Relaxed crystal structures

RbAg6Cl12 (R-3), relaxed in r2SCAN+rVV10:
{"group": "R-3", "cell": {"a": 14.344, "c": 7.725}, "sites": [["Rb", "3a", 0, 0, 0], ["Ag", "18f", 0.0128, 0.5033, 0.2503], ["Cl", "18f", 0.0197, 0.7903, 0.8874], ["Cl", "18f", 0.0299, 0.8251, 0.3643]]}

RbZr8Cl8 (R-3m), relaxed in r2SCAN+rVV10:
{"group": "R-3m", "cell": {"a": 6.828, "c": 33.065}, "sites": [["Rb", "3a", 0, 0, 0], ["Zr", "6c", 0, 0, 0.2025], ["Zr", "18h", 0.4994, 0.5006, 0.2031], ["Cl", "6c", 0, 0, 0.4098], ["Cl", "18h", 0.4984, 0.5016, 0.4102]]}

RbSc8Cl8 (R-3m), relaxed in r2SCAN+rVV10:
{"group": "R-3m", "cell": {"a": 6.91, "c": 32.822}, "sites": [["Rb", "3a", 0, 0, 0], ["Sc", "6c", 0, 0, 0.2041], ["Sc", "18h", 0.4974, 0.5026, 0.204], ["Cl", "6c", 0, 0, 0.4106], ["Cl", "18h", 0.4995, 0.5005, 0.4111]]}

RbSc8Cl8 (R-3m), relaxed in PBEsol:
{"group": "R-3m", "cell": {"a": 6.814, "c": 33.205}, "sites": [["Rb", "3a", 0, 0, 0], ["Sc", "6c", 0, 0, 0.2039], ["Sc", "18h", 0.4988, 0.5012, 0.2038], ["Cl", "6c", 0, 0, 0.4118], ["Cl", "18h", 0.4996, 0.5004, 0.4116]]}

RbZr4Cl5 (P2/c), relaxed in r2SCAN+rVV10:
{"group": "P2/c", "cell": {"a": 12.583, "b": 6.734, "c": 6.073, "beta": 104.39}, "sites": [["Rb", "2e", 0, 0.2503, 0.25], ["Cl", "2e", 0, 0.7506, 0.25], ["Cl", "4g", 0.2609, 0.3762, 0.6346], ["Cl", "4g", 0.261, 0.8759, 0.6369], ["Zr", "4g", 0.4032, 0.3748, 0.0368], ["Zr", "4g", 0.4034, 0.8748, 0.0372]]}

RbZr6Cl7 (P3), relaxed in r2SCAN+rVV10:
{"group": "P3", "cell": {"a": 5.902, "c": 11.997}, "sites": [["Rb", "1a", 0, 0, 0], ["Cl", "1b", "1/3", "2/3", 0.001], ["Cl", "3d", 0.3334, 0.0012, 0.2553], ["Cl", "3d", 0.3333, 0.001, 0.7443], ["Zr", "3d", 0.6662, -0.0005, 0.4008], ["Zr", "1a", 0, 0, 0.5983], ["Zr", "1b", "1/3", "2/3", 0.5992], ["Zr", "1c", "2/3", "1/3", 0.5985]]}

RbHf4Cl5 (P2/c), relaxed in r2SCAN+rVV10:
{"group": "P2/c", "cell": {"a": 12.521, "b": 6.617, "c": 5.99, "beta": 104.29}, "sites": [["Rb", "2e", 0, 0.2498, 0.25], ["Cl", "2e", 0, 0.7499, 0.25], ["Cl", "4g", 0.2633, 0.3761, 0.6355], ["Cl", "4g", 0.2635, 0.8758, 0.6374], ["Hf", "4g", 0.4065, 0.3749, 0.0379], ["Hf", "4g", 0.4067, 0.8748, 0.0381]]}

RbZr4Cl5 (P21/m), relaxed in r2SCAN+rVV10:
{"group": "P2_1/m", "cell": {"a": 12.252, "b": 6.738, "c": 6.06, "beta": 88.7}, "sites": [["Rb", "2e", 0.0137, 0.25, 0.249], ["Cl", "2e", -0.0109, 0.25, 0.7518], ["Cl", "2e", 0.2624, 0.25, 0.5186], ["Cl", "2e", 0.2626, 0.75, 0.5214], ["Cl", "4f", 0.2613, 0.0004, 0.019], ["Zr", "2e", 0.4034, 0.25, 0.8414], ["Zr", "2e", 0.4037, 0.75, 0.842], ["Zr", "4f", 0.4036, -0.0002, 0.3412]]}

RbTi6Cl7 (P3), relaxed in r2SCAN+rVV10:
{"group": "P3", "cell": {"a": 5.531, "c": 11.647}, "sites": [["Rb", "1a", 0, 0, 0], ["Cl", "1b", "1/3", "2/3", 0.0015], ["Cl", "3d", 0.3335, 0.0007, 0.2707], ["Cl", "3d", 0.3336, 0.0004, 0.7298], ["Ti", "3d", 0.6666, -0.0002, 0.4099], ["Ti", "1a", 0, 0, 0.5904], ["Ti", "1b", "1/3", "2/3", 0.5908], ["Ti", "1c", "2/3", "1/3", 0.5905]]}

RbZr4Cl5 (P2/c), relaxed in r2SCAN+rVV10:
{"group": "P2/c", "cell": {"a": 24.412, "b": 6.744, "c": 6.085, "beta": 95.1}, "sites": [["Rb", "4g", 0.0676, 0.2499, 0.0241], ["Cl", "4g", 0.0657, 0.75, 0.0234], ["Cl", "4g", 0.1976, 0.3762, 0.3201], ["Cl", "4g", 0.1977, 0.8761, 0.3221], ["Zr", "4g", 0.2688, 0.3746, 0.6741], ["Zr", "4g", 0.269, 0.8747, 0.6747], ["Zr", "4g", 0.3658, 0.3753, 0.0353], ["Zr", "4g", 0.3659, 0.8751, 0.0357], ["Cl", "4g", 0.437, 0.3749, 0.3886], ["Cl", "4g", 0.437, 0.8749, 0.3889]]}

RbZr4Cl5 (P2/c), relaxed in r2SCAN+rVV10:
{"group": "P2/c", "cell": {"a": 36.509, "b": 6.747, "c": 6.088, "beta": 91.85}, "sites": [["Rb", "2e", 0, 0.2519, 0.25], ["Cl", "2e", 0, 0.7522, 0.25], ["Rb", "4g", 0.0898, 0.7514, 0.2677], ["Cl", "4g", 0.0893, 0.2517, 0.2676], ["Cl", "4g", 0.177, 0.376, 0.5375], ["Cl", "4g", 0.1769, 0.8762, 0.5353], ["Zr", "4g", 0.2245, 0.3747, 0.8737], ["Zr", "4g", 0.2243, 0.8745, 0.8731], ["Zr", "4g", 0.289, 0.3751, 0.2128], ["Zr", "4g", 0.2889, 0.8753, 0.2124], ["Cl", "4g", 0.3364, 0.3749, 0.5497], ["Cl", "4g", 0.3364, 0.8749, 0.5495], ["Cl", "4g", 0.4203, 0.375, 0.2434], ["Cl", "4g", 0.4203, 0.875, 0.2434], ["Zr", "4g", 0.4677, 0.375, 0.5804], ["Zr", "4g", 0.4677, 0.875, 0.5804]]}

Rb5Ti24Cl29 (C2/m), relaxed in r2SCAN+rVV10:
{"group": "C2/m", "cell": {"a": 33.042, "b": 6.409, "c": 12.191, "beta": 101.4}, "sites": [["Rb", "2a", 0, 0, 0], ["Rb", "4i", 0.2003, 0, 0.0131], ["Rb", "4i", 0.4014, 0, 0.0087], ["Cl", "2b", 0, 0.5, 0], ["Cl", "4i", 0.0987, 0, -0.0063], ["Cl", "4i", 0.2999, 0, -0.0073], ["Cl", "4i", 0.983, 0, 0.2763], ["Cl", "4i", 0.1506, 0, 0.2755], ["Cl", "4i", 0.3172, 0, 0.2799], ["Cl", "4i", 0.4829, 0, 0.2769], ["Cl", "4i", 0.6502, 0, 0.2737], ["Cl", "4i", 0.8169, 0, 0.2771], ["Cl", "8j", 0.0665, 0.25, 0.2735], ["Cl", "8j", 0.2339, 0.2496, 0.2764], ["Cl", "8j", 0.3999, 0.2495, 0.2779], ["Ti", "4i", 0.049, 0, 0.4105], ["Ti", "4i", 0.2159, 0, 0.412], ["Ti", "4i", 0.3825, 0, 0.4145], ["Ti", "4i", 0.5489, 0, 0.4099], ["Ti", "4i", 0.7157, 0, 0.4107], ["Ti", "4i", 0.8824, 0, 0.4138], ["Ti", "8j", 0.1323, 0.2497, 0.4097], ["Ti", "8j", 0.2992, 0.2493, 0.4135], ["Ti", "8j", 0.4656, 0.2496, 0.4129]]}

Rb7Hf32Cl39 (C2/m), relaxed in r2SCAN+rVV10:
{"group": "C2/m", "cell": {"a": 46.447, "b": 6.693, "c": 12.575, "beta": 101.18}, "sites": [["Rb", "2a", 0, 0, 0], ["Rb", "4i", 0.1424, 0, 0.0108], ["Rb", "4i", 0.2869, 0, 0.0123], ["Rb", "4i", 0.4298, 0, 0.0075], ["Cl", "2b", 0, 0.5, 0], ["Cl", "4i", 0.0702, 0, -0.0059], ["Cl", "4i", 0.2131, 0, -0.0089], ["Cl", "4i", 0.3578, 0, -0.006], ["Cl", "4i", 0.9872, 0, 0.2658], ["Cl", "4i", 0.113, 0, 0.2621], ["Cl", "4i", 0.2388, 0, 0.2675], ["Cl", "4i", 0.3629, 0, 0.2717], ["Cl", "4i", 0.487, 0, 0.2664], ["Cl", "4i", 0.6126, 0, 0.2609], ["Cl", "4i", 0.7384, 0, 0.2646], ["Cl", "4i", 0.8628, 0, 0.2691], ["Cl", "8j", 0.0497, 0.25, 0.2616], ["Cl", "8j", 0.1758, 0.2494, 0.2622], ["Cl", "8j", 0.3009, 0.2493, 0.269], ["Cl", "8j", 0.4248, 0.2495, 0.2683], ["Hf", "4i", 0.0367, 0, 0.4052], ["Hf", "4i", 0.162, 0, 0.4041], ["Hf", "4i", 0.2873, 0, 0.4107], ["Hf", "4i", 0.412, 0, 0.4116], ["Hf", "4i", 0.5366, 0, 0.4045], ["Hf", "4i", 0.6618, 0, 0.4027], ["Hf", "4i", 0.7871, 0, 0.4093], ["Hf", "4i", 0.9119, 0, 0.411], ["Hf", "8j", 0.0992, 0.2498, 0.403], ["Hf", "8j", 0.2246, 0.2494, 0.4064], ["Hf", "8j", 0.3497, 0.2494, 0.4121], ["Hf", "8j", 0.4742, 0.2497, 0.4088]]}

Rb5Hf24Cl29 (C2/m), relaxed in r2SCAN+rVV10:
{"group": "C2/m", "cell": {"a": 34.971, "b": 6.681, "c": 12.586, "beta": 103.68}, "sites": [["Rb", "2a", 0, 0, 0], ["Rb", "4i", 0.1857, 0, 0.0107], ["Rb", "4i", 0.408, 0, 0.0082], ["Cl", "2b", 0, 0.5, 0], ["Cl", "4i", 0.0922, 0, -0.0059], ["Cl", "4i", 0.3144, 0, -0.0066], ["Cl", "4i", 0.9801, 0, 0.2643], ["Cl", "4i", 0.1473, 0, 0.2643], ["Cl", "4i", 0.3136, 0, 0.2664], ["Cl", "4i", 0.4798, 0, 0.2643], ["Cl", "4i", 0.6468, 0, 0.2626], ["Cl", "4i", 0.8134, 0, 0.2635], ["Cl", "8j", 0.0633, 0.2499, 0.2621], ["Cl", "8j", 0.2304, 0.2493, 0.2638], ["Cl", "8j", 0.3966, 0.2496, 0.264], ["Hf", "4i", 0.0478, 0, 0.4063], ["Hf", "4i", 0.2147, 0, 0.4073], ["Hf", "4i", 0.3811, 0, 0.4077], ["Hf", "4i", 0.5476, 0, 0.4057], ["Hf", "4i", 0.7143, 0, 0.4056], ["Hf", "4i", 0.8811, 0, 0.4074], ["Hf", "8j", 0.131, 0.2498, 0.4059], ["Hf", "8j", 0.2978, 0.249, 0.4076], ["Hf", "8j", 0.4643, 0.2498, 0.4073]]}
